Relaxed point defects in CdC2O2N2H6I2 (P-1)

Each is one defect in a periodic cell, named by the atoms that it adds and removes. Nearby atoms may have rearranged, and its site needn't be the most stable one. Unless it was free, the lattice is the bulk crystal's, which may come from another functional.

Y in place of one Cd atom (C10Cd4H30I10N10O10Y, atomic moments summing to 0.6 μB), loosely relaxed in r2SCAN+rVV10:
75
Lattice="5.4502 -3.997 -7.3414 7.8261 7.1635 -0.3075 7.5564 -3.7705 7.235" pbc="T T T"
H 10.109 0.329 -6.342
I 7.641 -2.376 -6.115
O 13.356 1.749 -5.86
C 9.589 0.773 -5.483
N 14.083 0.131 -4.442
H 10.341 -0.671 -4.29
H 6.164 -0.605 -4.325
N 9.795 0.183 -4.322
H 12.289 2.459 -4.301
H 8.66 -4.825 -4.057
H 13.554 0.479 -3.628
H 9.306 0.492 -3.472
H 5.262 0.649 -3.476
H 11.329 3.656 -3.461
H 11.696 -3.848 -3.415
N 11.821 2.77 -3.447
N 7.565 2.871 -3.321
N 8.189 -4.502 -3.2
H 7.751 -3.586 -3.187
C 16.094 1.976 -2.385
O 16.671 0.864 -2.28
C 11.926 2.1 -2.316
O 12.56 1.021 -2.206
C 7.708 2.241 -2.174
C 12.257 -5.294 -2.136
O 8.337 1.157 -2.049
O 4.411 1.379 -2.036
I 14.419 -2.17 -1.686
I 9.953 5.508 -1.663
I 10.354 -1.965 -1.501
H 11.404 2.536 -1.455
I 6.294 -1.865 -1.44
H 11.7 -4.8 -1.332
H 7.23 2.713 -1.305
H 7.775 -4.731 -1.208
Y 20.821 -0.605 -0.415
Cd 16.487 -0.553 -0.338
Cd 12.499 -0.377 -0.28
Cd 8.318 -0.223 -0.141
Cd 4.343 -0.062 -0.079
H 13.077 4.111 0.797
H 13.561 -3.329 0.875
H 9.121 4.191 0.912
H 9.414 -3.138 1.032
I 14.53 1.234 1.008
I 10.459 1.349 1.069
I 10.867 -6.118 1.24
I 6.406 1.564 1.27
O 16.422 -1.979 1.609
O 12.472 -1.765 1.622
C 13.093 -2.853 1.746
C 8.563 4.684 1.715
O 8.259 -1.623 1.784
C 8.891 -2.703 1.894
O 4.152 -1.504 1.867
C 4.747 -2.605 1.972
H 13.111 2.964 2.777
N 12.66 3.874 2.789
N 13.239 -3.484 2.892
H 9.487 -4.263 3.036
N 8.994 -3.378 3.023
H 15.551 -1.256 3.05
H 11.5 -1.099 3.048
H 9.131 3.249 2.999
H 7.269 -1.081 3.211
H 12.18 4.187 3.643
H 8.527 -3.067 3.877
N 11.01 -0.797 3.899
H 14.635 -0.011 3.893
H 10.455 0.051 3.87
N 6.741 -0.732 4.025
C 11.229 -1.383 5.061
O 7.456 -2.363 5.443
I 13.161 1.749 5.693
H 10.708 -0.945 5.922

Y in place of one Cd atom (C10Cd4H30I10N10O10Y, charge +1), loosely relaxed in HSE06:
75
Lattice="5.4502 -3.997 -7.3414 7.8261 7.1635 -0.3075 7.5564 -3.7705 7.235" pbc="T T T"
H 10.285 0.413 -6.383
I 7.597 -2.369 -6.041
O 13.35 1.737 -5.909
C 9.751 0.852 -5.533
N 13.968 0.076 -4.508
H 10.343 -0.689 -4.393
N 9.843 0.189 -4.406
H 6.148 -0.544 -4.263
H 12.338 2.469 -4.291
H 8.18 2.575 -4.193
H 8.657 -4.837 -4.031
H 13.477 0.438 -3.678
H 9.36 0.493 -3.555
H 11.398 3.67 -3.46
N 11.886 2.788 -3.439
N 7.677 2.865 -3.351
H 11.83 -3.79 -3.334
N 8.195 -4.519 -3.175
H 7.71 -3.633 -3.187
C 16.117 1.989 -2.351
C 11.972 2.111 -2.315
O 16.753 0.917 -2.222
O 12.591 1.033 -2.204
C 7.727 2.175 -2.236
C 12.332 -5.25 -2.081
O 8.388 1.122 -2.098
O 4.157 1.243 -1.985
I 9.894 5.456 -1.669
I 14.547 -2.09 -1.609
I 10.398 -1.951 -1.476
H 11.451 2.551 -1.459
I 6.242 -1.814 -1.396
H 7.14 2.576 -1.402
H 11.78 -4.748 -1.283
H 7.762 -4.734 -1.192
Cd 16.575 -0.488 -0.335
Cd 12.487 -0.353 -0.245
Cd 8.349 -0.236 -0.162
Cd 4.263 -0.116 -0.073
Y 0.011 0.007 -0.002
H 13.07 4.131 0.779
H 9.061 4.148 0.872
H 9.38 -3.153 1.045
H 13.692 -3.179 0.989
I 14.588 1.212 0.983
I 10.43 1.341 1.059
I 6.286 1.48 1.192
I 10.934 -6.056 1.256
O 16.675 -1.846 1.571
O 12.446 -1.724 1.685
C 8.505 4.647 1.669
C 13.104 -2.779 1.823
O 8.24 -1.635 1.791
O 4.078 -1.52 1.806
C 8.858 -2.714 1.902
C 4.715 -2.591 1.937
H 13.125 3.031 2.773
N 12.639 3.916 2.76
N 13.156 -3.469 2.937
H 9.005 3.19 2.922
H 9.434 -4.273 3.046
N 8.946 -3.391 3.025
H 11.472 -1.096 3.141
H 7.354 -1.041 3.266
H 12.176 4.235 3.616
H 12.652 -3.18 3.779
H 14.684 -0.06 3.849
H 8.495 -3.073 3.878
N 10.989 -0.791 3.992
H 10.489 0.086 3.978
N 6.865 -0.678 4.096
C 11.082 -1.455 5.118
O 7.485 -2.34 5.498
I 13.229 1.756 5.625
H 10.548 -1.016 5.969

Y in place of one Cd atom (C10Cd4H30I10N10O10Y, atomic moments summing to 0.6 μB), loosely relaxed in HSE06:
75
Lattice="5.4502 -3.997 -7.3414 7.8261 7.1635 -0.3075 7.5564 -3.7705 7.235" pbc="T T T"
H 10.266 0.403 -6.318
I 7.502 -2.279 -6.026
O 13.411 1.765 -5.891
C 9.709 0.833 -5.479
N 14.096 0.133 -4.479
H 10.308 -0.693 -4.326
H 6 -0.57 -4.279
N 9.79 0.175 -4.35
H 12.379 2.505 -4.317
H 8.687 -4.944 -4.007
H 13.58 0.48 -3.66
H 9.279 0.471 -3.512
N 11.904 2.811 -3.472
H 11.411 3.692 -3.489
H 11.82 -3.789 -3.363
N 7.539 2.841 -3.357
N 8.283 -4.561 -3.141
H 7.834 -3.653 -3.14
C 16.192 1.95 -2.318
C 11.997 2.141 -2.348
O 16.762 0.841 -2.191
O 12.63 1.072 -2.231
C 7.626 2.172 -2.233
C 12.302 -5.267 -2.113
O 8.301 1.128 -2.1
O 4.33 1.512 -2.104
I 9.765 5.402 -1.763
I 14.509 -2.085 -1.614
I 6.376 -1.966 -1.467
I 10.41 -1.944 -1.498
H 11.461 2.57 -1.496
H 7.056 2.574 -1.389
H 11.741 -4.771 -1.316
H 7.888 -4.737 -1.149
Cd 16.57 -0.538 -0.308
Cd 12.472 -0.351 -0.294
Cd 8.256 -0.222 -0.157
Cd 4.32 -0.075 -0.06
Y 0.043 0.002 -0.007
H 12.988 3.975 0.848
H 13.549 -3.272 0.942
H 9.151 4.199 0.891
H 9.396 -3.141 1.03
I 14.61 1.209 0.987
I 10.456 1.374 0.953
I 10.905 -6.079 1.239
I 6.489 1.615 1.33
O 16.614 -1.878 1.613
O 12.436 -1.707 1.631
C 12.482 4.385 1.73
C 8.597 4.693 1.691
C 13.02 -2.805 1.78
O 8.277 -1.621 1.798
C 8.886 -2.705 1.896
O 3.92 -1.782 1.938
N 13.057 -3.463 2.911
H 13.291 2.918 2.858
H 9.136 3.25 2.948
N 12.734 3.759 2.865
H 9.467 -4.272 3.03
N 8.982 -3.387 3.013
H 15.613 -1.214 3.044
H 11.4 -0.928 3.018
H 7.348 -1.041 3.246
H 12.265 4.042 3.727
H 12.616 -3.083 3.76
H 8.536 -3.074 3.87
N 10.923 -0.638 3.873
H 14.567 -0.071 3.851
H 10.352 0.193 3.863
N 6.846 -0.682 4.069
C 11.156 -1.259 5.014
O 7.451 -2.359 5.464
I 13.205 1.725 5.742
H 10.644 -0.837 5.888

Y in place of one Cd atom (C10Cd4H30I10N10O10Y, charge -1), loosely relaxed in HSE06:
75
Lattice="5.4502 -3.997 -7.3414 7.8261 7.1635 -0.3075 7.5564 -3.7705 7.235" pbc="T T T"
H 10.12 0.003 -6.397
I 7.422 -2.435 -6.269
O 12.968 1.7 -5.882
C 13.684 0.687 -5.651
O 8.842 1.375 -5.622
C 9.635 0.433 -5.511
N 13.811 0.154 -4.471
H 10.599 -0.914 -4.359
N 9.984 -0.116 -4.361
H 11.981 2.495 -4.253
H 8.58 -4.622 -4.235
H 6.543 -0.299 -4.17
H 8.46 2.292 -4.221
H 13.315 0.507 -3.641
H 9.545 0.182 -3.487
N 8.093 -4.324 -3.39
H 7.558 -3.47 -3.397
H 5.423 0.785 -3.403
N 8.158 2.754 -3.35
N 11.597 2.811 -3.368
H 11.765 -3.689 -3.255
H 11.119 3.701 -3.349
O 16.717 1.109 -2.483
C 8.221 -5.018 -2.273
C 11.802 2.151 -2.253
O 12.432 1.075 -2.191
C 8.13 2.106 -2.215
O 8.589 0.948 -2.061
O 4.191 1.28 -2.064
C 12.054 -5.243 -2.049
I 14.562 -2.043 -1.745
I 9.745 5.528 -1.54
H 7.677 -4.621 -1.407
I 6.211 -1.799 -1.431
H 7.665 2.638 -1.378
H 11.37 2.601 -1.353
I 10.448 -1.991 -1.253
H 11.532 -4.712 -1.249
Y 20.146 -0.618 -0.366
Cd 17.086 -0.527 -0.321
Cd 12.7 -0.349 -0.257
Cd 8.366 -0.299 -0.084
Cd 4.11 -0.086 -0.147
H 13.098 4.12 0.751
I 14.695 1.306 0.899
H 8.797 4.213 0.88
H 13.997 -2.998 1.045
I 6.295 1.431 1.1
I 10.447 1.367 1.121
H 9.363 -3.132 1.259
O 12.642 -1.635 1.713
I 11.342 -5.524 1.791
O 4.141 -1.493 1.751
C 4.743 -2.581 1.898
C 13.407 -2.61 1.879
O 8.109 -1.646 1.884
C 8.737 -2.715 2.056
N 12.63 3.934 2.727
H 13.091 3.034 2.769
N 13.576 -3.208 3.033
H 8.93 3.321 2.983
H 11.517 -1.091 3.057
H 9.252 -4.266 3.218
N 8.718 -3.41 3.168
H 7.178 -1.007 3.327
H 12.142 4.299 3.557
H 10.425 0.034 3.831
N 10.933 -0.84 3.86
H 15.252 -0.113 3.851
H 8.161 -3.136 3.974
N 6.693 -0.626 4.148
C 11.043 -1.471 5.003
I 13.517 1.318 5.121
O 7.085 -2.394 5.498
H 10.453 -1.06 5.829

B in place of one C atom (BC9Cd5H30I10N10O10, charge -1), loosely relaxed in r2SCAN+rVV10:
75
Lattice="5.4502 -3.997 -7.3414 7.8261 7.1635 -0.3075 7.5564 -3.7705 7.235" pbc="T T T"
H 10.114 0.37 -6.424
I 7.562 -2.446 -6.117
O 13.181 1.783 -5.719
C 9.611 0.825 -5.561
N 13.956 0.063 -4.457
H 5.967 -0.768 -4.364
H 10.209 -0.722 -4.41
N 9.726 0.169 -4.422
H 12.248 2.396 -4.216
H 8.581 -4.819 -4.056
H 13.486 0.366 -3.594
H 9.256 0.486 -3.565
H 5.25 0.476 -3.467
N 7.495 2.803 -3.369
N 11.798 2.711 -3.348
H 11.31 3.6 -3.349
N 8.107 -4.501 -3.202
H 11.934 -3.721 -3.243
H 7.603 -3.622 -3.225
O 16.765 0.988 -2.228
C 11.922 2.056 -2.207
C 7.641 2.179 -2.221
C 12.5 -5.291 -2.106
C 8.268 -5.123 -2.051
O 12.55 0.974 -2.087
O 8.355 1.154 -2.069
O 4.265 1.292 -1.927
I 14.632 -1.987 -1.681
I 9.869 5.409 -1.667
I 10.363 -1.93 -1.582
H 7.097 2.61 -1.371
I 6.221 -1.829 -1.339
H 11.425 2.515 -1.343
H 12.026 -4.826 -1.231
H 7.76 -4.67 -1.19
Cd 16.624 -0.456 -0.332
Cd 7.817 7.152 -0.306
Cd 8.381 -0.22 -0.152
Cd 12.526 -0.46 -0.129
Cd 4.148 -0.095 -0.091
H 13.225 -3.468 0.639
H 13.057 4.132 0.803
H 8.896 4.262 0.886
I 14.614 1.319 1.023
H 9.734 -2.969 1.079
I 10.418 1.425 1.099
I 10.913 -6.124 1.247
I 6.288 1.469 1.232
O 16.554 -1.855 1.561
O 12.304 -1.678 1.633
B 12.878 -2.91 1.656
C 8.38 4.71 1.745
O 8.372 -1.605 1.764
O 4.091 -1.494 1.84
C 9.12 -2.605 1.911
C 4.732 -2.567 1.972
H 13.194 3.08 2.832
N 12.699 3.965 2.812
N 13.105 -3.622 2.857
H 9.01 3.18 2.898
N 9.225 -3.276 3.041
H 15.518 -1.287 3.009
H 11.672 -1.196 3.016
H 9.84 -4.08 3.083
H 7.398 -0.956 3.238
H 12.242 4.301 3.67
H 14.487 -0.127 3.826
H 10.684 0.063 3.823
H 8.687 -3.015 3.874
N 11.186 -0.816 3.896
N 6.946 -0.627 4.101
C 11.213 -1.402 5.075
O 7.639 -2.403 5.33
I 13.301 1.808 5.658
H 10.658 -0.892 5.877

B in place of one C atom (BC9Cd5H30I10N10O10, charge +1), loosely relaxed in r2SCAN+rVV10:
75
Lattice="5.4502 -3.997 -7.3414 7.8261 7.1635 -0.3075 7.5564 -3.7705 7.235" pbc="T T T"
H 9.884 -0.195 -6.252
I 7.569 -2.469 -6.228
O 13.247 1.787 -5.72
C 9.423 0.333 -5.417
H 6.226 -0.7 -4.981
N 14.023 0.084 -4.434
H 12.292 2.421 -4.258
H 8.667 -4.735 -4.232
N 9.818 0.116 -4.218
H 10.519 -0.602 -4.039
H 13.535 0.395 -3.585
H 7.659 -3.518 -3.453
N 8.175 -4.388 -3.395
H 5.749 -0.179 -3.426
H 9.322 0.551 -3.408
N 11.824 2.745 -3.402
H 11.343 3.638 -3.418
H 11.853 -3.733 -3.22
N 7.418 2.88 -3.238
O 16.747 1.079 -2.416
C 11.936 2.105 -2.255
C 8.259 -5.018 -2.249
C 12.384 -5.326 -2.103
O 12.549 1.012 -2.126
O 8.399 1.188 -2.076
O 4.191 1.285 -2.144
C 7.735 2.257 -2.122
I 9.853 5.405 -1.709
H 7.714 -4.577 -1.404
I 14.556 -2.079 -1.359
I 10.43 -1.932 -1.434
I 6.301 -1.827 -1.429
H 11.436 2.575 -1.397
H 11.891 -4.875 -1.231
H 7.361 2.727 -1.205
Cd 16.717 -0.154 -0.54
Cd 4.199 -0.139 -0.255
Cd 7.801 7.083 -0.343
Cd 12.423 -0.249 -0.157
Cd 8.357 -0.203 -0.102
H 15.704 -2.561 0.666
H 8.997 4.284 0.911
H 9.473 -3.091 1.046
H 5.314 -3.007 0.998
I 14.655 1.229 1.018
I 10.425 1.445 1.13
I 6.242 1.461 1.184
I 10.919 -6.124 1.284
O 16.038 -2.558 1.607
O 12.232 -1.691 1.71
O 4.136 -1.486 1.7
O 8.273 -1.594 1.769
C 8.46 4.725 1.761
C 8.923 -2.666 1.896
C 4.801 -2.543 1.85
B 12.748 -2.671 2.256
H 13.288 3.137 2.741
N 12.775 4.01 2.702
N 13.356 -3.737 2.816
H 9.092 3.21 2.924
N 9.008 -3.335 3.027
H 9.527 -4.205 3.054
H 15.276 -1.237 3.093
H 11.182 -0.931 3.118
H 7.322 -0.958 3.253
H 12.3 4.355 3.541
H 8.508 -3.035 3.874
N 10.811 -0.695 4.036
H 14.483 -0.005 4.035
N 6.873 -0.633 4.119
H 10.31 0.177 4.147
C 11.084 -1.419 5.105
O 7.504 -2.448 5.327
I 13.116 1.776 5.818
H 10.661 -1.028 6.04

B in place of one C atom (BC9Cd5H30I10N10O10, atomic moments summing to 0.7 μB), loosely relaxed in r2SCAN+rVV10:
75
Lattice="5.4502 -3.997 -7.3414 7.8261 7.1635 -0.3075 7.5564 -3.7705 7.235" pbc="T T T"
Cd 5.512 -3.967 -7.324
H 10.178 0.401 -6.395
I 7.622 -2.405 -6.103
O 13.222 1.824 -5.721
C 9.675 0.862 -5.536
H 5.749 -0.914 -4.463
N 13.973 0.088 -4.464
H 10.239 -0.697 -4.387
N 9.767 0.2 -4.399
H 12.272 2.409 -4.225
H 8.626 -4.836 -4.052
H 5.073 0.367 -3.567
H 13.502 0.394 -3.603
H 9.3 0.522 -3.542
N 11.802 2.718 -3.365
N 7.496 2.798 -3.371
H 11.293 3.595 -3.375
H 11.901 -3.723 -3.257
N 8.149 -4.518 -3.198
H 7.638 -3.643 -3.226
O 16.78 0.96 -2.218
C 11.92 2.068 -2.223
C 7.644 2.179 -2.218
C 12.477 -5.273 -2.103
O 12.568 0.997 -2.098
O 8.371 1.166 -2.057
C 8.285 -5.147 -2.049
O 4.294 1.237 -1.981
I 14.616 -2.032 -1.681
I 9.879 5.434 -1.675
I 10.373 -1.922 -1.557
I 6.259 -1.816 -1.395
H 11.399 2.515 -1.366
H 7.079 2.598 -1.375
H 12.006 -4.798 -1.233
H 7.761 -4.698 -1.195
Cd 16.634 -0.48 -0.349
Cd 12.513 -0.418 -0.172
Cd 8.368 -0.193 -0.135
Cd 4.194 -0.123 -0.101
H 13.143 -3.558 0.528
H 8.935 4.299 0.884
I 14.667 1.26 1.016
H 5.295 -3.019 1.109
H 9.673 -2.976 1.087
I 10.463 1.413 1.117
I 6.292 1.477 1.224
I 10.93 -6.04 1.297
B 12.776 -2.999 1.531
O 16.628 -1.811 1.581
O 12.329 -1.738 1.567
C 8.414 4.744 1.742
O 8.328 -1.589 1.76
O 4.121 -1.5 1.824
C 9.061 -2.599 1.915
C 4.778 -2.564 1.964
N 12.846 -3.783 2.747
H 13.242 3.097 2.839
N 12.734 3.973 2.807
H 9.026 3.204 2.892
N 9.154 -3.265 3.048
H 15.562 -1.263 3.021
H 11.644 -1.192 3.039
H 9.751 -4.082 3.096
H 7.362 -0.964 3.234
H 12.264 4.303 3.661
H 14.487 -0.134 3.818
H 8.619 -2.995 3.881
N 11.202 -0.817 3.914
H 10.711 0.069 3.863
N 6.914 -0.628 4.096
C 11.258 -1.437 5.074
O 7.624 -2.38 5.348
I 13.309 1.878 5.717
H 10.74 -0.937 5.906

B in place of one C atom (BC9Cd5H30I10N10O10, charge +1), loosely relaxed in HSE06:
75
Lattice="5.4502 -3.997 -7.3414 7.8261 7.1635 -0.3075 7.5564 -3.7705 7.235" pbc="T T T"
I 7.545 -2.47 -6.227
H 9.922 -0.192 -6.238
O 13.252 1.771 -5.718
C 9.448 0.328 -5.41
H 6.24 -0.698 -4.979
N 14.002 0.058 -4.444
H 12.344 2.452 -4.266
H 8.712 -4.68 -4.219
N 9.821 0.098 -4.206
H 10.527 -0.609 -4.033
H 13.524 0.375 -3.597
N 8.231 -4.329 -3.384
H 7.705 -3.469 -3.443
H 5.74 -0.174 -3.432
H 9.326 0.528 -3.398
N 11.883 2.787 -3.414
H 11.408 3.678 -3.437
H 11.851 -3.739 -3.235
N 7.456 2.895 -3.248
O 16.74 1.112 -2.41
C 8.281 -4.977 -2.253
C 11.963 2.135 -2.279
C 12.375 -5.326 -2.121
O 12.56 1.042 -2.142
O 8.405 1.188 -2.091
O 4.154 1.28 -2.14
C 7.755 2.255 -2.141
I 9.852 5.417 -1.68
H 7.727 -4.533 -1.421
I 10.45 -1.929 -1.423
I 6.298 -1.809 -1.425
H 11.45 2.6 -1.43
H 11.866 -4.88 -1.26
I 14.601 -2.05 -1.326
H 7.373 2.713 -1.223
Cd 16.705 -0.147 -0.558
Cd 7.802 7.076 -0.34
Cd 4.184 -0.152 -0.244
Cd 12.425 -0.243 -0.163
Cd 8.349 -0.219 -0.104
H 15.742 -2.559 0.674
H 9.002 4.278 0.919
H 5.301 -3.033 1.035
I 14.622 1.219 0.992
H 9.437 -3.138 1.062
I 10.394 1.447 1.087
I 6.219 1.45 1.144
I 10.912 -6.116 1.28
O 16.079 -2.558 1.61
O 12.23 -1.69 1.728
O 4.126 -1.513 1.717
O 8.266 -1.626 1.772
C 8.456 4.711 1.763
C 8.889 -2.703 1.904
C 4.772 -2.571 1.875
B 12.75 -2.675 2.257
N 12.708 3.964 2.716
N 13.361 -3.74 2.813
H 13.234 3.105 2.765
H 9.069 3.188 2.912
N 8.945 -3.375 3.027
H 9.455 -4.246 3.06
H 15.315 -1.215 3.084
H 11.202 -0.895 3.139
H 7.327 -0.955 3.249
H 12.24 4.314 3.553
H 8.461 -3.061 3.872
H 14.52 0.005 4.031
N 10.824 -0.673 4.055
N 6.879 -0.63 4.111
H 10.317 0.191 4.177
C 11.056 -1.428 5.106
O 7.494 -2.438 5.321
I 13.145 1.776 5.83
H 10.605 -1.06 6.034

B in place of one C atom (BC9Cd5H30I10N10O10, atomic moments summing to 0.7 μB), relaxed in HSE06:
75
Lattice="5.4502 -3.997 -7.3414 7.8261 7.1635 -0.3075 7.5564 -3.7705 7.235" pbc="T T T"
Cd 5.596 -3.928 -7.289
H 10.269 0.453 -6.353
I 7.677 -2.4 -6.108
O 13.279 1.851 -5.69
C 9.753 0.91 -5.502
N 13.964 0.071 -4.477
H 5.78 -0.952 -4.437
H 10.294 -0.647 -4.356
N 9.821 0.246 -4.376
H 12.358 2.458 -4.186
H 8.709 -4.842 -4.028
H 13.516 0.378 -3.609
H 9.357 0.573 -3.523
N 7.555 2.874 -3.363
N 11.897 2.761 -3.325
H 11.389 3.634 -3.33
N 8.229 -4.52 -3.182
H 7.713 -3.653 -3.22
H 11.753 -3.732 -3.24
O 16.821 0.961 -2.183
C 11.995 2.087 -2.201
C 7.656 2.216 -2.232
C 12.378 -5.252 -2.084
O 12.622 1.013 -2.083
O 4.226 1.186 -2.063
O 8.39 1.217 -2.076
C 8.327 -5.156 -2.039
I 14.578 -2.076 -1.747
I 9.901 5.449 -1.647
I 10.36 -1.895 -1.531
I 6.287 -1.801 -1.394
H 7.046 2.591 -1.404
H 11.471 2.525 -1.344
H 11.859 -4.804 -1.231
H 7.768 -4.717 -1.206
Cd 16.532 -0.562 -0.399
Cd 12.515 -0.47 -0.174
Cd 8.374 -0.163 -0.143
Cd 4.221 -0.135 -0.112
H 13.354 -3.569 0.568
H 13.12 4.106 0.801
H 8.944 4.317 0.888
I 14.698 1.2 0.979
H 9.483 -3.011 1.105
I 10.477 1.392 1.102
I 6.282 1.497 1.157
I 11.047 -5.861 1.472
B 12.803 -3.071 1.51
O 12.349 -1.838 1.571
O 16.718 -1.763 1.606
O 4.156 -1.529 1.831
O 8.264 -1.532 1.796
C 8.432 4.755 1.752
C 8.901 -2.599 1.936
C 4.777 -2.604 1.961
N 12.661 -3.976 2.672
H 13.192 3.027 2.812
N 12.703 3.908 2.79
H 8.995 3.179 2.861
H 11.706 -1.164 3.027
H 15.655 -1.154 3.045
H 9.448 -4.158 3.081
N 8.932 -3.291 3.052
H 7.281 -0.922 3.269
H 12.264 -3.65 3.558
H 12.256 4.243 3.647
H 14.525 -0.079 3.822
H 8.445 -2.983 3.898
N 11.3 -0.773 3.901
H 10.84 0.126 3.864
N 6.802 -0.613 4.12
C 11.286 -1.444 5.028
O 7.577 -2.316 5.392
I 13.33 1.99 5.819
H 10.796 -0.941 5.869

B in place of one C atom (BC9Cd5H30I10N10O10, charge -1), loosely relaxed in HSE06:
75
Lattice="5.4502 -3.997 -7.3414 7.8261 7.1635 -0.3075 7.5564 -3.7705 7.235" pbc="T T T"
H 10.163 0.395 -6.398
I 7.558 -2.453 -6.134
O 13.21 1.78 -5.717
C 9.634 0.826 -5.54
N 13.95 0.047 -4.467
H 5.951 -0.754 -4.379
H 10.218 -0.737 -4.423
N 9.716 0.139 -4.425
H 12.313 2.443 -4.227
H 8.612 -4.81 -4.052
H 9.237 0.435 -3.571
H 13.48 0.35 -3.609
H 5.243 0.48 -3.462
N 7.524 2.818 -3.355
N 11.871 2.765 -3.363
H 11.381 3.649 -3.373
N 8.143 -4.484 -3.202
H 11.92 -3.714 -3.245
H 7.647 -3.605 -3.225
O 16.739 0.976 -2.241
C 11.961 2.095 -2.235
C 7.635 2.16 -2.229
C 12.482 -5.286 -2.126
C 8.263 -5.13 -2.065
O 12.561 1.007 -2.11
O 8.325 1.125 -2.09
O 4.249 1.301 -1.924
I 14.63 -1.976 -1.668
I 10.386 -1.919 -1.564
I 9.885 5.407 -1.646
H 7.076 2.571 -1.382
H 11.454 2.553 -1.379
H 11.995 -4.834 -1.255
I 6.229 -1.836 -1.318
H 7.738 -4.691 -1.211
Cd 16.635 -0.447 -0.309
Cd 8.369 -0.23 -0.153
Cd 12.52 -0.438 -0.134
Cd 4.147 -0.105 -0.089
H 13.207 -3.459 0.644
H 13.073 4.123 0.828
H 8.936 4.279 0.898
I 14.606 1.315 1.006
H 9.707 -2.989 1.099
I 10.387 1.426 1.059
I 10.914 -6.117 1.21
I 6.263 1.452 1.219
O 16.577 -1.863 1.586
B 12.882 -2.897 1.664
O 12.344 -1.658 1.655
C 8.401 4.711 1.75
O 8.357 -1.62 1.777
O 4.091 -1.522 1.849
C 9.082 -2.63 1.922
C 4.723 -2.591 1.986
H 13.149 3.042 2.835
N 12.654 3.922 2.813
N 13.09 -3.611 2.86
H 9.007 3.17 2.885
N 9.151 -3.321 3.033
H 15.548 -1.266 3.026
H 9.763 -4.123 3.084
H 11.694 -1.146 3.053
H 7.396 -0.93 3.236
H 12.195 4.257 3.666
H 14.516 -0.117 3.845
H 8.609 -3.062 3.86
N 11.211 -0.782 3.925
H 10.702 0.087 3.855
N 6.945 -0.608 4.097
C 11.214 -1.39 5.086
O 7.618 -2.39 5.311
I 13.303 1.803 5.686
H 10.65 -0.891 5.885
Cd 15.374 3.387 6.924

Cl in place of one O atom (C10Cd5ClH30I10N10O9, charge +1), loosely relaxed in r2SCAN+rVV10:
75
Lattice="5.4502 -3.997 -7.3414 7.8261 7.1635 -0.3075 7.5564 -3.7705 7.235" pbc="T T T"
H 10.396 0.497 -6.398
I 7.576 -2.459 -5.989
O 13.259 1.802 -5.883
C 9.835 0.906 -5.547
N 14.09 0.132 -4.597
H 12.314 2.61 -4.527
H 10.415 -0.657 -4.415
N 9.907 0.22 -4.427
H 8.642 -4.863 -4.023
N 5.594 0.102 -3.838
H 13.644 0.502 -3.751
H 11.236 3.779 -3.757
N 11.803 2.942 -3.697
H 9.394 0.504 -3.584
H 6.139 -0.713 -3.529
H 11.855 -3.748 -3.388
N 7.647 2.879 -3.396
N 8.205 -4.524 -3.157
H 7.738 -3.625 -3.163
H 5.007 0.608 -3.115
C 11.942 2.332 -2.546
O 12.681 1.317 -2.406
C 16.119 1.967 -2.338
C 7.727 2.212 -2.262
O 16.701 0.853 -2.24
O 8.324 1.108 -2.154
O 4.19 1.335 -1.942
H 11.376 2.74 -1.698
I 9.975 5.544 -1.749
I 10.45 -1.827 -1.602
H 11.926 -4.841 -1.379
I 14.509 -2.033 -1.449
H 7.22 2.664 -1.4
H 7.814 -4.737 -1.157
I 6.289 -1.969 -1.248
Cd 12.543 -0.031 -0.613
Cd 16.717 -0.477 -0.348
Cd 8.373 -0.196 -0.21
Cd 4.204 -0.151 -0.012
H 8.963 4.272 0.723
H 13.062 4.075 0.83
H 9.205 -3.242 0.868
I 14.623 1.201 1
I 10.518 1.323 1.031
I 10.992 -5.924 1.08
I 6.328 1.49 1.118
H 13.69 -3.858 1.397
O 16.736 -1.794 1.571
C 8.474 4.738 1.588
Cl 12.188 -2.034 1.688
O 8.416 -1.551 1.716
C 12.561 4.539 1.688
C 8.854 -2.73 1.774
O 4.106 -1.539 1.86
C 13.114 -3.341 2.165
H 9.152 3.255 2.783
N 12.677 3.898 2.829
H 9.315 -4.357 2.877
N 8.967 -3.405 2.9
H 13.167 3.011 2.851
H 15.707 -1.193 2.995
H 7.424 -0.924 3.133
H 10.639 -1.176 3.351
H 12.206 4.226 3.683
H 8.59 -3.038 3.786
H 14.739 0.011 3.834
N 6.929 -0.618 3.98
N 10.55 -0.783 4.28
H 10.075 0.11 4.388
C 7.021 -1.277 5.115
O 7.676 -2.344 5.25
C 11.099 -1.354 5.333
I 13.289 1.795 5.615
H 10.939 -0.836 6.283
Cd 7.603 -3.747 7.119
